Relaxed surfaces of Eu3HgO (Pm-3m)

Miller indices refer to the conventional cell with roughly a = 5.0 Å. A slab's termination, or an adsorbate's site, needn't be the most stable one. Unless it was free, the lattice is the bulk crystal's, which may come from another functional.

A (100) slab (9 Eu, 3 Hg and 3 O atoms, net moment 66.8 μB), relaxed in r2SCAN with the first 5 atoms held:
15
Lattice="5.0043 0 0 0 5.0043 0 0 0 27.9707" pbc="T T F"
Hg 0 0 12.734
Eu 2.502 2.502 12.734
Eu 2.502 0 15.236
Eu 0 2.502 15.236
O 2.502 2.502 15.236
Eu 2.502 2.502 7.702
Hg 0 0 8.183
O 2.502 2.502 10.169
Eu 2.502 0 10.287
Eu 0 2.502 10.287
Hg 0 0 17.758
Eu 2.502 2.502 17.752
O 2.502 2.502 20.148
Eu 2.502 0 20.339
Eu 0 2.502 20.339

A (110) slab (9 Eu, 3 Hg and 3 O atoms, net moment 65.7 μB), relaxed in r2SCAN with the first 7 atoms held:
15
Lattice="5.0043 0 0 0 7.0771 0 0 0 26.0757" pbc="T T F"
Eu 2.502 1.769 11.269
Eu 2.502 5.308 11.269
Hg 0 0 13.038
Eu 0 3.539 13.038
O 2.502 3.539 13.038
Eu 2.502 1.769 14.807
Eu 2.502 5.308 14.807
Eu 2.502 2.234 7.96
Eu 0 6.889 9.219
O 2.502 0.331 9.397
Hg 0 3.437 9.777
Hg 0 3.437 16.299
O 2.502 0.331 16.678
Eu 0 6.889 16.857
Eu 2.502 2.234 18.116

A (211) slab (18 Eu, 6 Hg and 6 O atoms, net moment 134.8 μB), relaxed in r2SCAN with the first 12 atoms held:
30
Lattice="7.0771 0 0 0 8.6677 0 0 0 27.718" pbc="T T F"
Eu 1.769 2.889 11.816
Eu 5.308 2.889 11.816
O 0 1.445 12.837
Hg 0 5.778 12.837
Eu 3.539 5.778 12.837
Eu 1.769 0 13.859
Eu 5.308 0 13.859
Eu 0 2.889 14.88
Hg 3.539 2.889 14.88
O 3.539 7.223 14.88
Eu 1.769 5.778 15.902
Eu 5.308 5.778 15.902
Eu 7.073 0.015 7.342
Eu 3.539 2.454 8.794
O 0.001 7.134 8.925
Hg 0.001 2.816 9.044
Eu 1.803 5.727 9.524
Eu 5.278 5.726 9.525
O 3.539 4.196 10.663
Eu 0.001 8.56 10.848
Hg 3.539 8.569 11.002
Hg 0.001 0.098 16.716
Eu 3.54 0.108 16.87
O 0 4.472 17.055
Eu 1.739 2.942 18.193
Eu 5.341 2.941 18.194
Hg 3.54 5.851 18.674
O 3.54 1.534 18.793
Eu 0.001 6.214 18.924
Eu 3.535 8.653 20.376

A (221) slab (42 Eu, 14 Hg and 14 O atoms, net moment 312.3 μB), relaxed in r2SCAN with the first 24 atoms held:
70
Lattice="11.1899 0 0 -4.476 13.4279 0 0 0 27.1367" pbc="T T F"
Hg 2.238 0.746 11.9
Eu 1.119 4.103 11.9
Hg 0 7.46 11.9
Eu -1.119 10.817 11.9
Eu 10.071 1.492 12.734
O 3.357 4.849 12.734
Eu 8.952 4.849 12.734
Eu 7.833 8.206 12.734
O 1.119 11.563 12.734
Eu 6.714 11.563 12.734
Hg 6.714 2.238 13.568
Eu 5.595 5.595 13.568
Hg 4.476 8.952 13.568
Eu 3.357 12.309 13.568
Eu 3.357 2.984 14.402
Eu 2.238 6.341 14.402
O 7.833 6.341 14.402
Eu 1.119 9.698 14.402
Eu 0 13.055 14.402
O 5.595 13.055 14.402
Eu 1.119 0.373 15.236
Hg 0 3.73 15.236
Eu -1.119 7.087 15.236
Hg -2.238 10.444 15.236
Eu 4.847 6.492 8.121
Eu 2.506 13.237 8.12
Eu 3.58 1.429 8.208
O 1.514 0.61 8.268
Eu 1.536 8.14 8.27
Hg 2.167 4.663 8.88
Hg 0.002 11.202 8.877
Eu -0.032 1.918 9.177
Eu -3.232 12.049 9.186
O 5.797 1.514 9.35
O 3.593 8.239 9.319
Eu -1.104 5.265 9.387
Eu -2.308 8.645 9.363
Eu 7.747 2.71 10.082
Eu 5.516 9.484 10.061
Hg 6.88 6.035 10.483
Hg 4.613 12.763 10.477
Eu 4.507 3.542 10.939
O -1.127 3.451 11.038
O -3.334 10.039 11.046
Eu 2.277 10.264 11
Eu 5.428 0.158 11.214
Eu 3.261 6.881 11.239
Eu 8.97 1.341 15.916
Eu 6.708 8.034 15.893
O 3.356 1.08 16.085
O 1.071 7.919 16.098
Eu 7.708 4.613 16.202
Eu 5.435 11.319 16.151
Hg 4.315 5.201 16.653
Hg 2.067 11.911 16.663
Eu 5.585 2.034 17.046
Eu 3.345 8.723 17.068
Eu -0.05 9.362 17.746
O 7.864 2.213 17.778
O 5.632 8.949 17.802
Eu -1.095 12.793 17.785
Eu 2.093 2.642 17.948
Eu 1.105 6.035 17.962
Hg 11.17 0.04 18.258
Hg -2.286 6.914 18.256
Eu 7.356 10.088 18.849
Eu 9.72 3.451 18.914
O 0.669 4.056 18.866
Eu 7.926 0.14 19.01
Eu 5.679 6.801 19.019
